Relaxed structures from a DFT study of the N-terminated rock-salt TaN(111) / MnP-type NiSi(010) junction

They can include metastable forms and reference structures, such as a clean host or a free molecule. Learned potentials proposed many of the starting structures, and made any amorphous part.

The stack (40 N, 40 Ni, 40 Si and 40 Ta atoms), relaxed in r2SCAN under constraints:
160
Lattice="5.4775 0 0 0 15.4389 0 0 0 34" pbc="T T F"
Ta 3.526 0 6.5
Ta 0.788 1.544 6.5
Ta 3.526 3.088 6.5
Ta 0.788 4.632 6.5
Ta 3.526 6.176 6.5
Ta 0.788 7.719 6.5
Ta 3.526 9.263 6.5
Ta 0.788 10.807 6.5
Ta 3.526 12.351 6.5
Ta 0.788 13.895 6.5
N 1.716 0 7.76
N 4.455 1.544 7.76
N 1.716 3.088 7.76
N 4.455 4.632 7.76
N 1.716 6.176 7.76
N 4.455 7.719 7.76
N 1.716 9.263 7.76
N 4.455 10.807 7.76
N 1.716 12.351 7.76
N 4.455 13.895 7.76
Ta 5.384 0 9.019
Ta 2.645 1.544 9.019
Ta 5.384 3.088 9.019
Ta 2.645 4.632 9.019
Ta 5.384 6.176 9.019
Ta 2.645 7.719 9.019
Ta 5.384 9.263 9.019
Ta 2.645 10.807 9.019
Ta 5.384 12.351 9.019
Ta 2.645 13.895 9.019
N 0.911 4.516 10.215
N 0.878 10.724 10.222
N 0.918 13.997 10.246
N 0.972 1.526 10.266
N 3.448 3.116 10.311
N 3.414 6.141 10.261
N 0.934 7.849 10.282
N 3.566 9.305 10.297
N 3.487 12.364 10.283
N 3.441 15.415 10.343
Ta 4.554 1.571 11.389
Ta 4.556 4.697 11.439
Ta 4.525 7.591 11.399
Ta 1.537 6.135 11.49
Ta 1.596 12.368 11.52
Ta 4.573 13.86 11.495
Ta 4.603 10.969 11.56
Ta 1.647 3.069 11.733
Ta 1.807 9.378 11.738
Ta 1.641 0.009 11.789
N 5.357 9.213 12.625
N 2.615 7.622 12.71
N 5.107 0.029 12.843
N 2.789 1.543 12.828
N 5.116 3.115 12.798
N 2.703 4.697 12.755
N 2.726 11.083 12.823
N 5.339 6.233 12.851
N 5.378 12.4 12.95
N 2.692 13.852 12.852
Ta 3.599 9.324 13.839
Ta 0.773 1.59 13.907
Ta 0.783 4.591 13.954
Ta 0.77 14.005 14.034
Ta 3.511 6.212 14.146
Ta 0.841 7.9 14.127
Ta 0.892 10.67 14.063
Ta 3.566 0.115 14.341
Ta 3.378 3.116 14.261
Ta 3.468 12.402 14.41
N 4.494 7.755 14.992
N 4.494 10.823 14.982
N 4.416 4.676 15.089
N 4.43 13.959 15.143
N 4.44 1.651 15.221
N 1.599 3.149 15.16
N 1.733 6.177 15.152
N 2.031 9.214 15.243
N 1.687 0.076 15.26
N 1.658 12.339 15.315
Ni 0.059 2.501 16.642
Si 1.196 6.227 16.839
Ni 5.097 7.988 16.812
Si 2.921 9.07 16.787
Si 1.283 0.636 16.89
Ni 4.602 5.215 16.901
Ni 4.612 10.694 16.894
Si 1.1 11.899 16.961
Ni 1.971 2.486 18.335
Si 0.495 4.197 18.287
Si 4.197 1.799 18.351
Si 3.964 6.933 18.386
Ni 1.805 7.849 18.358
Si 0.363 9.575 18.354
Ni 2.504 10.534 18.421
Si 4.1 12.191 18.442
Si 0.48 14.578 18.438
Ni 2.532 5.212 18.483
Ni 2.696 0.084 18.587
Ni 1.977 12.977 18.685
Si 3.149 3.558 19.984
Ni 4.659 5.283 19.964
Si 3.1 8.794 20.04
Ni 4.739 0.236 20.07
Si 1.394 1.084 20.12
Ni 5.355 2.758 20.129
Si 1.304 6.22 20.071
Ni 5.275 7.91 20.059
Ni 4.616 10.49 20.1
Si 1.313 11.327 20.158
Ni 5.355 13.061 20.177
Si 3.262 13.973 20.182
Si 0.396 4.39 21.73
Ni 2.585 5.233 21.706
Si 4.093 6.915 21.733
Ni 2.633 0.122 21.785
Si 4.108 1.812 21.776
Ni 1.931 2.693 21.763
Ni 1.907 7.808 21.758
Si 0.402 9.499 21.751
Ni 2.59 10.365 21.785
Si 4.08 12.076 21.796
Ni 1.925 12.967 21.767
Si 0.447 14.696 21.778
Ni 4.659 0.187 23.44
Si 1.363 1.062 23.44
Ni 5.344 2.76 23.44
Si 3.162 3.635 23.44
Ni 4.659 5.333 23.44
Si 1.363 6.209 23.44
Ni 5.344 7.906 23.44
Si 3.162 8.782 23.44
Ni 4.659 10.479 23.44
Si 1.363 11.355 23.44
Ni 5.344 13.052 23.44
Si 3.162 13.928 23.44
Ni 2.605 0.104 25.122
Si 4.102 1.802 25.122
Ni 1.92 2.678 25.122
Si 0.423 4.375 25.122
Ni 2.605 5.251 25.122
Si 4.102 6.948 25.122
Ni 1.92 7.824 25.122
Si 0.423 9.521 25.122
Ni 2.605 10.397 25.122
Si 4.102 12.095 25.122
Ni 1.92 12.97 25.122
Si 0.423 14.668 25.122
Ni 4.659 0.187 26.804
Si 1.363 1.062 26.804
Ni 5.344 2.76 26.804
Si 3.162 3.635 26.804
Ni 4.659 5.333 26.804
Si 1.363 6.209 26.804
Ni 5.344 7.906 26.804
Si 3.162 8.782 26.804
Ni 4.659 10.479 26.804
Si 1.363 11.355 26.804
Ni 5.344 13.052 26.804
Si 3.162 13.928 26.804

One of the parted halves (40 N and 40 Ta atoms), relaxed in r2SCAN with the first 30 atoms held:
80
Lattice="5.4775 0 0 0 15.4389 0 0 0 34" pbc="T T F"
Ta 3.526 0 6.5
Ta 0.788 1.544 6.5
Ta 3.526 3.088 6.5
Ta 0.788 4.632 6.5
Ta 3.526 6.176 6.5
Ta 0.788 7.719 6.5
Ta 3.526 9.263 6.5
Ta 0.788 10.807 6.5
Ta 3.526 12.351 6.5
Ta 0.788 13.895 6.5
N 1.716 0 7.76
N 4.455 1.544 7.76
N 1.716 3.088 7.76
N 4.455 4.632 7.76
N 1.716 6.176 7.76
N 4.455 7.719 7.76
N 1.716 9.263 7.76
N 4.455 10.807 7.76
N 1.716 12.351 7.76
N 4.455 13.895 7.76
Ta 5.384 0 9.019
Ta 2.645 1.544 9.019
Ta 5.384 3.088 9.019
Ta 2.645 4.632 9.019
Ta 5.384 6.176 9.019
Ta 2.645 7.719 9.019
Ta 5.384 9.263 9.019
Ta 2.645 10.807 9.019
Ta 5.384 12.351 9.019
Ta 2.645 13.895 9.019
N 0.936 1.422 10.247
N 0.86 4.683 10.179
N 0.901 7.607 10.23
N 0.914 10.936 10.25
N 0.861 13.895 10.152
N 3.504 3.169 10.321
N 3.487 6.137 10.321
N 3.376 9.269 10.313
N 3.498 12.393 10.302
N 3.508 15.403 10.305
Ta 4.544 1.577 11.415
Ta 4.512 7.82 11.427
Ta 4.512 10.762 11.423
Ta 1.565 3.08 11.477
Ta 1.46 9.265 11.47
Ta 4.637 4.626 11.611
Ta 4.633 13.907 11.553
Ta 1.582 6.099 11.699
Ta 1.641 12.493 11.661
Ta 1.661 15.301 11.653
N 2.656 1.553 12.738
N 2.583 10.775 12.74
N 2.708 4.589 12.788
N 5.101 6.293 12.823
N 2.59 7.752 12.752
N 5.257 12.215 12.842
N 2.829 13.888 12.829
N 5.298 0.134 12.856
N 5.334 2.977 12.87
N 5.274 9.298 12.859
Ta 0.75 4.702 13.963
Ta 0.833 13.885 13.952
Ta 0.76 7.582 14.095
Ta 3.445 9.256 14.246
Ta 0.682 1.532 14.348
Ta 3.423 3.076 14.269
Ta 3.531 6.134 14.339
Ta 0.719 10.826 14.298
Ta 3.485 12.42 14.265
Ta 3.464 15.376 14.26
N 1.66 9.255 15.034
N 1.703 0.041 15.091
N 4.377 1.542 15.135
N 1.68 3.065 15.063
N 4.416 4.58 15.074
N 1.73 6.193 15.102
N 4.398 7.751 15.068
N 4.384 10.783 15.091
N 1.707 12.287 15.096
N 4.456 13.895 15.076

One of the parted halves (42 Ni and 42 Si atoms), relaxed in r2SCAN with the first 36 atoms held:
84
Lattice="5.4775 0 0 0 15.4389 0 0 0 34" pbc="T T F"
Si 3.597 0.553 23.534
Ni 1.415 1.429 23.534
Si 5.396 3.126 23.534
Ni 2.1 4.002 23.534
Si 3.597 5.7 23.534
Ni 1.415 6.575 23.534
Si 5.396 8.273 23.534
Ni 2.1 9.148 23.534
Si 3.597 10.846 23.534
Ni 1.415 11.721 23.534
Si 5.396 13.419 23.534
Ni 2.1 14.295 23.534
Ni 4.839 1.511 25.217
Si 2.657 2.387 25.217
Ni 4.154 4.084 25.217
Si 0.859 4.96 25.217
Ni 4.839 6.657 25.217
Si 2.657 7.533 25.217
Ni 4.154 9.231 25.217
Si 0.859 10.106 25.217
Ni 4.839 11.804 25.217
Si 2.657 12.679 25.217
Ni 4.154 14.377 25.217
Si 0.859 15.252 25.217
Si 3.597 0.553 26.899
Ni 1.415 1.429 26.899
Si 5.396 3.126 26.899
Ni 2.1 4.002 26.899
Si 3.597 5.7 26.899
Ni 1.415 6.575 26.899
Si 5.396 8.273 26.899
Ni 2.1 9.148 26.899
Si 3.597 10.846 26.899
Ni 1.415 11.721 26.899
Si 5.396 13.419 26.899
Ni 2.1 14.295 26.899
Si 3.529 0.579 16.882
Si 5.467 3.151 16.885
Si 3.525 5.728 16.884
Si 5.463 8.301 16.881
Si 3.527 10.87 16.884
Si 5.468 13.446 16.884
Ni 1.413 1.402 16.951
Ni 2.104 3.977 16.952
Ni 1.411 6.552 16.951
Ni 2.103 9.122 16.95
Ni 1.412 11.696 16.952
Ni 2.104 14.27 16.951
Ni 4.828 1.509 18.517
Si 2.656 2.402 18.498
Ni 4.165 4.083 18.514
Si 0.859 4.978 18.497
Ni 4.827 6.656 18.517
Si 2.654 7.549 18.5
Ni 4.165 9.229 18.518
Si 0.86 10.121 18.498
Ni 4.828 11.801 18.516
Si 2.656 12.696 18.499
Ni 4.166 14.375 18.516
Si 0.86 15.268 18.499
Si 3.586 0.557 20.174
Ni 1.414 1.428 20.205
Si 5.406 3.131 20.173
Ni 2.101 4.001 20.203
Si 3.587 5.703 20.173
Ni 1.414 6.574 20.205
Si 5.407 8.277 20.175
Ni 2.101 9.147 20.205
Si 3.587 10.85 20.173
Ni 1.414 11.72 20.204
Si 5.406 13.423 20.174
Ni 2.101 14.293 20.205
Ni 4.836 1.52 21.856
Si 2.666 2.387 21.866
Ni 4.156 4.093 21.856
Si 0.848 4.958 21.866
Ni 4.836 6.666 21.856
Si 2.667 7.533 21.866
Ni 4.156 9.239 21.856
Si 0.848 10.105 21.867
Ni 4.837 11.812 21.856
Si 2.666 12.679 21.866
Ni 4.156 14.385 21.856
Si 0.848 15.251 21.867
